Relaxed surfaces of Mg2CoTa2O8 (C2/c)

Miller indices refer to the conventional cell with roughly a = 8.9 Å, b = 8.4 Å, c = 9.5 Å, beta = 116.0°. A slab's termination, or an adsorbate's site, needn't be the most stable one. Unless it was free, the lattice is the bulk crystal's, which may come from another functional.

A (110) slab (8 Co, 16 Mg, 64 O and 16 Ta atoms), relaxed in r2SCAN+U:
104
Lattice="9.4714 0 0 -3.8561 11.6462 0 0 0 25.6139" pbc="T T F"
O 5.722 1.708 7.572
O 4.147 4.644 7.588
O 3.784 7.528 7.572
O 2.206 10.472 7.585
O 8.432 0.623 8.093
O 6.502 6.45 8.096
O 7.916 3.906 8.198
O 5.99 9.732 8.2
Mg -0.386 2.409 8.329
Mg -2.314 8.234 8.328
Ta 6.494 0.356 8.492
Mg 5.095 3.238 8.543
Ta 4.563 6.178 8.492
Mg 3.146 9.059 8.534
O 1.37 3.156 8.722
Co 1.559 5.067 8.657
O -0.558 8.976 8.724
Co -0.366 10.887 8.661
O 1.908 0.334 9.056
O -0.022 6.156 9.053
Ta 7.629 5.258 9.394
Ta 5.701 11.081 9.396
O 2.972 5.736 9.719
O 1.048 11.56 9.72
O 3.859 2.502 9.926
O 5.753 4.762 9.881
O 1.931 8.328 9.932
O 3.825 10.581 9.878
Ta 1.987 2.099 10.22
Ta 0.059 7.918 10.225
O 0.066 1.391 10.341
O 6.563 1.626 10.271
O -1.86 7.211 10.35
O 4.636 7.437 10.278
O -1.186 4.344 10.963
O -3.111 10.166 10.965
Co 8.079 2.375 11.25
Ta 4.88 1.21 11.284
Ta 2.955 7.031 11.287
Co 6.154 8.198 11.25
O 2.934 0.828 11.589
O 1.55 3.29 11.633
O 1.005 6.646 11.588
O -0.375 9.113 11.637
Mg 5.101 4.546 11.721
Mg 3.164 10.364 11.715
Mg 0.341 4.869 12.06
Mg -1.578 10.693 12.057
O 5.186 2.695 12.417
O 3.595 5.644 12.423
O 3.258 8.517 12.417
O 1.666 11.47 12.418
O 7.967 2.083 13.185
O 6.366 5.022 13.206
O 6.032 7.902 13.188
O 4.432 10.847 13.202
Mg 1.75 2.859 13.549
Mg -0.175 8.678 13.552
Mg 6.455 3.171 13.904
Mg 4.529 9.001 13.905
O 1.081 1.082 14.023
O 0.553 4.445 13.975
O -0.846 6.901 14.019
O -1.375 10.266 13.976
Ta 8.602 0.694 14.32
Ta 6.676 6.517 14.32
Co 3.469 5.352 14.359
Co 1.539 11.178 14.353
O 3.278 3.382 14.652
O 1.353 9.209 14.654
O 6.905 0.319 15.314
O 3.948 0.518 15.274
O 4.98 6.131 15.324
O 2.022 6.343 15.278
Ta 0.102 5.637 15.386
Ta -1.827 11.461 15.382
O 7.703 5.22 15.677
O 5.773 11.038 15.667
O 5.811 2.978 15.756
O 3.882 8.803 15.758
O 8.592 1.976 15.893
O 6.66 7.798 15.89
Ta 3.932 2.472 16.225
Ta 2.003 8.298 16.227
O 2.106 1.569 16.56
O 0.174 7.396 16.554
O 0.706 4.574 16.889
O -1.229 10.4 16.89
Co 0.524 2.663 16.955
Co -1.411 8.488 16.96
Ta 7 1.52 17.117
Mg 6.536 4.466 17.089
Ta 5.072 7.342 17.117
Mg 4.62 10.287 17.093
Mg 2.465 5.318 17.283
Mg 0.531 11.14 17.283
O 3.609 3.806 17.428
O 1.675 9.629 17.431
O 5.062 1.271 17.523
O 3.135 7.097 17.526
O 7.772 0.158 18.023
O 7.46 3.042 18.031
O 5.837 5.981 18.029
O 5.546 8.864 18.029

A (110) slab (8 Co, 16 Mg, 64 O and 16 Ta atoms), relaxed in r2SCAN+U:
104
Lattice="9.4714 0 0 -3.8561 11.6462 0 0 0 25.6139" pbc="T T F"
O 5.758 1.807 7.587
O 3.999 4.73 7.636
O 3.858 7.636 7.621
O 2.186 10.545 7.566
O 8.434 0.645 8.096
O 6.508 6.456 8.089
O 8 3.952 8.169
O 6.107 9.782 8.202
Mg -0.351 2.422 8.301
Mg -2.264 8.236 8.336
Ta 6.49 0.417 8.483
Mg 4.976 3.291 8.508
Ta 4.568 6.245 8.524
Mg 3.067 9.119 8.524
O 1.406 3.148 8.708
Co 1.629 5.055 8.651
O -0.479 8.955 8.707
Co -0.402 10.871 8.688
O 1.948 0.344 9.099
O 0.057 6.124 9.106
Ta 7.649 5.26 9.385
Ta 5.704 11.09 9.41
O 2.937 5.835 9.717
O 0.992 11.62 9.67
O 5.759 4.743 9.837
O 3.831 10.567 9.847
O 3.872 2.547 9.967
O 1.965 8.392 10.002
Ta 1.998 2.112 10.229
Ta 0.103 7.913 10.232
O 0.079 1.39 10.338
O 6.59 1.557 10.309
O -1.835 7.219 10.307
O 4.688 7.381 10.344
O -1.206 4.343 10.965
O -3.118 10.173 10.978
Ta 4.885 1.214 11.295
Co 8.095 2.372 11.259
Ta 2.977 7.038 11.341
Co 6.204 8.199 11.275
O 2.941 0.854 11.611
O 1.534 3.288 11.639
O 1.029 6.669 11.628
O -0.392 9.089 11.634
Mg 5.116 4.537 11.694
Mg 3.151 10.344 11.689
Mg 0.353 4.874 12.032
Mg -1.55 10.7 12.024
O 5.22 2.694 12.418
O 3.596 5.613 12.425
O 1.635 11.436 12.399
O 3.302 8.523 12.455
O 7.976 2.134 13.206
O 6.347 5.05 13.192
O 6.063 7.95 13.224
O 4.407 10.888 13.161
Mg 1.74 2.85 13.555
Mg -0.193 8.659 13.553
Mg 6.455 3.211 13.922
Mg 4.567 9.069 13.935
O -1.37 10.264 13.943
O 1.065 1.068 14.006
O 0.554 4.437 13.951
O -0.858 6.878 14.009
Ta 8.585 0.709 14.301
Ta 6.668 6.525 14.327
Co 1.525 11.16 14.345
Co 3.472 5.338 14.367
O 3.291 3.36 14.634
O 1.357 9.182 14.625
O 6.882 0.355 15.283
O 3.931 0.484 15.284
O 4.972 6.164 15.315
O 2.012 6.316 15.276
Ta 0.081 5.602 15.367
Ta -1.86 11.431 15.35
O 7.681 5.167 15.64
O 5.74 10.966 15.595
O 5.798 2.985 15.771
O 3.873 8.808 15.771
O 8.639 1.91 15.945
O 6.715 7.751 15.962
Ta 3.926 2.448 16.213
Ta 2.005 8.272 16.199
O 2.068 1.539 16.514
O 0.153 7.352 16.513
Co 0.569 2.654 16.928
O 0.665 4.563 16.89
Co -1.331 8.484 16.917
O -1.296 10.392 16.883
Ta 6.989 1.489 17.123
Mg 6.565 4.444 17.111
Ta 5.066 7.316 17.144
Mg 4.648 10.267 17.101
Mg 2.425 5.304 17.297
Mg 0.478 11.128 17.274
O 3.523 3.753 17.418
O 1.573 9.576 17.4
O 5.044 1.251 17.514
O 3.118 7.077 17.516
O 7.712 0.096 18.016
O 7.442 3 18.048
O 5.789 5.923 18.04
O 5.489 8.83 18.072

A (110) slab (8 Co, 16 Mg, 64 O and 16 Ta atoms), relaxed in r2SCAN+U:
104
Lattice="9.4714 0 0 -3.8561 11.6462 0 0 0 25.6139" pbc="T T F"
O 5.702 1.712 6.324
O 4.15 4.657 6.327
O 3.775 7.536 6.325
O 2.223 10.48 6.329
O 8.425 0.635 6.85
O 6.497 6.458 6.85
O 7.925 3.915 6.967
O 5.998 9.738 6.967
Mg -0.379 2.415 7.092
Mg -2.307 8.238 7.091
Ta 6.488 0.364 7.239
Ta 4.56 6.187 7.239
Mg 5.069 3.243 7.291
Mg 3.142 9.066 7.292
Co 1.536 5.083 7.42
Co -0.391 10.906 7.42
O 1.372 3.172 7.492
O -0.556 8.995 7.492
O 1.892 0.358 7.799
O -0.037 6.181 7.799
Ta 7.622 5.269 8.157
Ta 5.694 11.092 8.157
O 2.97 5.741 8.463
O 1.042 11.564 8.464
O 5.747 4.764 8.635
O 3.819 10.587 8.636
O 3.856 2.522 8.699
O 1.928 8.345 8.698
O 6.554 1.627 9.027
Ta 1.982 2.109 8.991
O 4.626 7.451 9.027
Ta 0.054 7.932 8.991
O 0.059 1.405 9.098
O -1.87 7.228 9.098
O -1.178 4.368 9.726
O -3.106 10.19 9.726
Ta 4.878 1.204 10.036
Co 8.07 2.4 9.988
Ta 2.95 7.027 10.035
Co 6.142 8.223 9.988
O 2.932 0.819 10.327
O 1.004 6.642 10.326
O 1.547 3.287 10.415
O -0.381 9.11 10.414
Mg 5.076 4.521 10.469
Mg 3.148 10.344 10.47
Mg 0.345 4.876 10.838
Mg -1.583 10.7 10.838
O 5.168 2.677 11.189
O 3.58 5.635 11.171
O 3.239 8.5 11.188
O 1.652 11.458 11.172
O 7.953 2.083 11.916
O 6.353 5 11.946
O 6.026 7.906 11.917
O 4.425 10.822 11.946
Mg 1.754 2.872 12.341
Mg -0.175 8.695 12.34
O 1.089 1.07 12.737
Mg 6.439 3.159 12.675
O -0.839 6.894 12.739
Mg 4.51 8.982 12.675
O 0.587 4.474 12.755
O -1.341 10.297 12.755
Ta 8.622 0.694 13.022
Ta 6.693 6.517 13.023
Co 3.443 5.368 13.11
Co 1.515 11.19 13.111
O 3.292 3.401 13.44
O 1.364 9.224 13.44
O 6.899 0.325 14.038
O 4.97 6.149 14.038
O 3.953 0.541 14.077
O 2.025 6.364 14.076
Ta 0.1 5.662 14.163
Ta -1.828 11.485 14.163
O 7.709 5.202 14.394
O 5.781 11.026 14.394
O 5.816 2.978 14.549
O 3.888 8.801 14.549
O 8.598 1.94 14.58
O 6.67 7.764 14.582
Ta 3.912 2.484 15.013
Ta 1.985 8.307 15.012
O 2.055 1.618 15.307
O 0.127 7.44 15.308
O 0.686 4.603 15.667
O -1.242 10.426 15.667
Ta 7.018 1.445 15.817
Co 0.376 2.691 15.794
Mg 6.652 4.396 15.84
Ta 5.09 7.269 15.819
Co -1.549 8.514 15.793
Mg 4.723 10.22 15.84
Mg 2.457 5.314 16.064
Mg 0.529 11.138 16.064
O 3.584 3.792 16.236
O 1.657 9.615 16.235
O 5.099 1.269 16.306
O 3.171 7.091 16.305
O 7.783 0.077 16.716
O 7.683 2.961 16.696
O 5.856 5.899 16.716
O 5.751 8.785 16.699

A (110) slab with H added as an adsorbate (8 Co, 1 H, 16 Mg, 64 O and 16 Ta atoms, net moment 7 μB), relaxed in r2SCAN+U with the first 32 atoms held:
105
Lattice="9.4714 0 0 -3.8561 11.6462 0 0 0 25.6139" pbc="T T F"
O 5.702 1.712 6.324
O 4.15 4.657 6.327
O 3.775 7.536 6.325
O 2.223 10.48 6.329
O 8.425 0.635 6.85
O 6.497 6.458 6.85
O 7.925 3.915 6.967
O 5.998 9.738 6.967
Mg -0.379 2.415 7.092
Mg -2.307 8.238 7.091
Ta 6.488 0.364 7.239
Ta 4.56 6.187 7.239
Mg 5.069 3.243 7.291
Mg 3.142 9.066 7.292
Co 1.536 5.083 7.42
Co -0.391 10.906 7.42
O 1.372 3.172 7.492
O -0.556 8.995 7.492
O 1.892 0.358 7.799
O -0.037 6.181 7.799
Ta 7.622 5.269 8.157
Ta 5.694 11.092 8.157
O 2.97 5.741 8.463
O 1.042 11.564 8.464
O 5.747 4.764 8.635
O 3.819 10.587 8.636
O 3.856 2.522 8.699
O 1.928 8.345 8.698
O 6.554 1.627 9.027
Ta 1.982 2.109 8.991
O 4.626 7.451 9.027
Ta 0.054 7.932 8.991
O 0.06 1.399 9.112
O -1.866 7.218 9.103
O -1.2 4.343 9.728
O -3.113 10.169 9.718
Ta 4.881 1.231 10.038
Co 8.068 2.365 10.031
Ta 2.949 7.042 10.035
Co 6.15 8.196 10.004
O 2.924 0.837 10.345
O 1 6.639 10.333
O 1.544 3.304 10.398
O -0.392 9.109 10.41
Mg 5.121 4.599 10.494
Mg 3.154 10.396 10.472
Mg 0.327 4.867 10.821
Mg -1.59 10.704 10.812
O 5.185 2.734 11.144
O 3.268 8.544 11.145
O 3.606 5.684 11.193
O 1.672 11.504 11.185
O 6.07 7.866 11.943
O 4.473 10.874 11.929
O 7.922 2.021 11.968
O 6.371 5.063 12.004
Mg 1.743 2.814 12.293
Mg -0.276 8.671 12.337
Mg 4.608 9.024 12.549
Mg 6.473 3.196 12.61
O 0.435 4.336 12.734
O -1.479 10.235 12.72
O 1.027 1.095 12.85
O -0.847 6.871 12.831
Ta 8.59 0.664 13.127
Co 3.461 5.405 13.134
Co 1.498 11.24 13.133
Ta 6.683 6.538 13.171
O 3.181 3.471 13.427
O 1.238 9.264 13.406
O 3.831 0.692 13.712
O 1.883 6.441 13.802
Ta 0.077 5.539 14.126
O 6.949 0.128 14.179
O 5.017 5.995 14.198
Ta -1.79 11.419 14.156
O 3.847 8.698 14.296
O 5.774 2.869 14.383
O 7.687 5.227 14.518
O 5.734 11.042 14.518
O 8.504 2.036 14.679
O 6.61 7.886 14.668
Ta 2.042 8.252 14.808
Ta 3.893 2.422 14.888
O 2.119 1.589 15.355
O 0.22 7.323 15.384
Co 0.547 2.657 15.609
O 0.851 4.56 15.623
H -0.597 7.786 15.606
Mg 4.001 10.42 15.735
O -0.961 10.52 15.653
Mg 6.097 4.57 15.79
Ta 5.045 7.448 15.842
Co -2.693 9.677 15.806
Ta 6.911 1.669 15.88
O 3.889 3.84 16.122
O 3.102 7.019 16.117
O 2.007 9.625 16.091
O 4.976 1.187 16.153
Mg 2.579 5.202 16.23
Mg 0.725 10.989 16.378
O 5.096 9.089 16.739
O 7.092 3.212 16.807
O 7.633 0.335 16.876
O 5.771 6.173 16.877
